Relaxed structures from a DFT study of SiH3N(CH3)2 adsorbed on Si-terminated NiSi2(111)

They can include metastable forms and reference structures, such as a clean host or a free molecule. Learned potentials proposed many of the starting structures, and made any amorphous part.

A slab (C2H9NNi36Si73), relaxed in rev-vdW-DF2 with the first 54 atoms held:
121
Lattice="11.5344 0 0 -5.7672 9.9891 0 0 0 30" pbc="T T F"
Si 0 2.22 6
Si 3.845 2.22 6
Si 7.69 2.22 6
Si -1.922 5.55 6
Si 1.922 5.55 6
Si 5.767 5.55 6
Si -3.845 8.879 6
Si 0 8.879 6
Si 3.845 8.879 6
Ni 1.922 1.11 6.785
Ni 5.767 1.11 6.785
Ni 9.612 1.11 6.785
Ni 0 4.44 6.785
Ni 3.845 4.44 6.785
Ni 7.69 4.44 6.785
Ni -1.922 7.769 6.785
Ni 1.922 7.769 6.785
Ni 5.767 7.769 6.785
Si 0 0 7.57
Si 3.845 0 7.57
Si 7.69 0 7.57
Si -1.922 3.33 7.57
Si 1.922 3.33 7.57
Si 5.767 3.33 7.57
Si -3.845 6.659 7.57
Si 0 6.659 7.57
Si 3.845 6.659 7.57
Si 1.922 1.11 9.139
Si 5.767 1.11 9.139
Si 9.612 1.11 9.139
Si 0 4.44 9.139
Si 3.845 4.44 9.139
Si 7.69 4.44 9.139
Si -1.922 7.769 9.139
Si 1.922 7.769 9.139
Si 5.767 7.769 9.139
Ni 0 0 9.924
Ni 3.845 0 9.924
Ni 7.69 0 9.924
Ni -1.922 3.33 9.924
Ni 1.922 3.33 9.924
Ni 5.767 3.33 9.924
Ni -3.845 6.659 9.924
Ni 0 6.659 9.924
Ni 3.845 6.659 9.924
Si 0 2.22 10.709
Si 3.845 2.22 10.709
Si 7.69 2.22 10.709
Si -1.922 5.55 10.709
Si 1.922 5.55 10.709
Si 5.767 5.55 10.709
Si -3.845 8.879 10.709
Si 0 8.879 10.709
Si 3.845 8.879 10.709
Si -1.889 3.31 12.271
Si 1.957 3.309 12.273
Si 5.801 3.31 12.275
Si -3.812 6.638 12.271
Si 0.035 6.641 12.274
Si 3.88 6.639 12.272
Si -5.735 9.969 12.272
Si -1.888 9.971 12.271
Si 1.957 9.971 12.271
Ni 0.036 2.198 13.06
Ni 3.881 2.198 13.063
Ni 7.728 2.198 13.063
Ni -1.887 5.528 13.064
Ni 1.962 5.527 13.067
Ni 5.803 5.529 13.066
Ni -3.809 8.857 13.057
Ni 0.038 8.863 13.067
Ni 3.881 8.857 13.063
Si 1.961 1.087 13.842
Si 9.651 1.087 13.848
Si 0.039 4.416 13.845
Si -1.883 7.749 13.841
Si 1.962 7.747 13.846
Si 5.807 7.747 13.847
Si 5.808 1.095 13.861
Si 3.888 4.413 13.862
Si 7.725 4.415 13.854
Si 0.052 2.191 15.436
Si -1.874 5.513 15.438
Si 1.992 5.511 15.446
Si -3.785 8.846 15.433
Si 3.899 8.842 15.441
Si 0.059 8.867 15.443
Si 3.888 2.179 15.451
Si 7.76 2.184 15.45
Si 5.819 5.529 15.455
Ni 1.97 1.07 16.146
Ni -1.857 7.742 16.146
Ni 5.825 1.104 16.174
Ni 9.674 1.073 16.157
Ni 0.053 4.41 16.152
Ni 3.913 4.394 16.175
Ni 7.735 4.403 16.159
Ni 1.978 7.734 16.154
Ni 5.823 7.742 16.156
Si -1.871 3.302 16.892
Si 1.968 3.293 16.873
Si -3.779 6.638 16.864
Si 0.056 6.628 16.858
Si 3.901 6.622 16.903
Si -5.711 9.957 16.87
Si -1.863 9.961 16.892
Si 1.978 9.952 16.877
Si 5.826 3.311 16.957
H 3.652 1.855 19.005
H 7.81 2.508 19.022
N 5.868 3.375 19.021
H 5.67 5.498 19.039
H 7.349 4.889 19.185
H 6.473 1.343 19.263
C 6.836 2.348 19.514
C 6.307 4.723 19.49
H 3.416 4.282 19.635
Si 4.208 3.033 19.716
H 6.958 2.443 20.604
H 6.234 4.778 20.589
H 4.498 2.702 21.145

A slab (C2H9NNi36Si73), relaxed in rev-vdW-DF2 with the first 54 atoms held:
121
Lattice="11.5344 0 0 -5.7672 9.9891 0 0 0 30" pbc="T T F"
Si 0 2.22 6
Si 3.845 2.22 6
Si 7.69 2.22 6
Si -1.922 5.55 6
Si 1.922 5.55 6
Si 5.767 5.55 6
Si -3.845 8.879 6
Si 0 8.879 6
Si 3.845 8.879 6
Ni 1.922 1.11 6.785
Ni 5.767 1.11 6.785
Ni 9.612 1.11 6.785
Ni 0 4.44 6.785
Ni 3.845 4.44 6.785
Ni 7.69 4.44 6.785
Ni -1.922 7.769 6.785
Ni 1.922 7.769 6.785
Ni 5.767 7.769 6.785
Si 0 0 7.57
Si 3.845 0 7.57
Si 7.69 0 7.57
Si -1.922 3.33 7.57
Si 1.922 3.33 7.57
Si 5.767 3.33 7.57
Si -3.845 6.659 7.57
Si 0 6.659 7.57
Si 3.845 6.659 7.57
Si 1.922 1.11 9.139
Si 5.767 1.11 9.139
Si 9.612 1.11 9.139
Si 0 4.44 9.139
Si 3.845 4.44 9.139
Si 7.69 4.44 9.139
Si -1.922 7.769 9.139
Si 1.922 7.769 9.139
Si 5.767 7.769 9.139
Ni 0 0 9.924
Ni 3.845 0 9.924
Ni 7.69 0 9.924
Ni -1.922 3.33 9.924
Ni 1.922 3.33 9.924
Ni 5.767 3.33 9.924
Ni -3.845 6.659 9.924
Ni 0 6.659 9.924
Ni 3.845 6.659 9.924
Si 0 2.22 10.709
Si 3.845 2.22 10.709
Si 7.69 2.22 10.709
Si -1.922 5.55 10.709
Si 1.922 5.55 10.709
Si 5.767 5.55 10.709
Si -3.845 8.879 10.709
Si 0 8.879 10.709
Si 3.845 8.879 10.709
Si -1.889 3.309 12.272
Si 1.954 3.312 12.274
Si 5.803 3.309 12.272
Si -3.81 6.64 12.272
Si 0.033 6.642 12.271
Si 3.879 6.642 12.271
Si -5.734 9.969 12.272
Si -1.887 9.969 12.271
Si 1.956 9.97 12.275
Ni 0.034 2.197 13.068
Ni 3.882 2.199 13.063
Ni 7.728 2.2 13.066
Ni -1.885 5.528 13.062
Ni 1.958 5.534 13.067
Ni 5.804 5.527 13.058
Ni -3.807 8.858 13.06
Ni 0.035 8.857 13.064
Ni 3.882 8.858 13.062
Si 1.962 1.087 13.844
Si 0.038 4.418 13.846
Si 3.883 4.419 13.842
Si 7.728 4.418 13.847
Si -1.883 7.746 13.849
Si 5.806 7.746 13.841
Si 5.81 1.086 13.854
Si 9.647 1.084 13.861
Si 1.961 7.755 13.862
Si 0.043 2.182 15.445
Si 3.908 2.184 15.439
Si -1.865 5.514 15.442
Si 1.974 5.538 15.443
Si 5.819 5.516 15.432
Si 3.914 8.839 15.449
Si -3.783 8.851 15.436
Si 7.749 2.2 15.455
Si 0.043 8.845 15.453
Ni 3.892 4.413 16.147
Ni 5.833 7.73 16.145
Ni 1.981 1.081 16.152
Ni 5.834 1.075 16.16
Ni 9.657 1.065 16.174
Ni 0.057 4.405 16.152
Ni 7.746 4.413 16.156
Ni -1.871 7.734 16.159
Ni 1.979 7.764 16.175
Si -1.868 3.292 16.901
Si 1.977 3.299 16.857
Si 5.812 3.31 16.865
Si -3.79 6.628 16.87
Si 0.056 6.625 16.88
Si 3.898 6.631 16.89
Si -5.702 9.954 16.869
Si -1.863 9.963 16.895
Si 1.978 9.972 16.957
N 7.701 0.049 19.02
H 7.898 2.172 19.035
H 4.15 8.52 19
H -0.008 9.172 19.026
H 6.22 1.563 19.185
H 1.329 8.006 19.262
C 7.262 1.397 19.488
C 0.967 9.011 19.515
H 10.153 0.958 19.632
Si 3.595 9.698 19.713
H 7.337 1.454 20.587
H 0.848 9.106 20.605
H 3.308 9.366 21.142
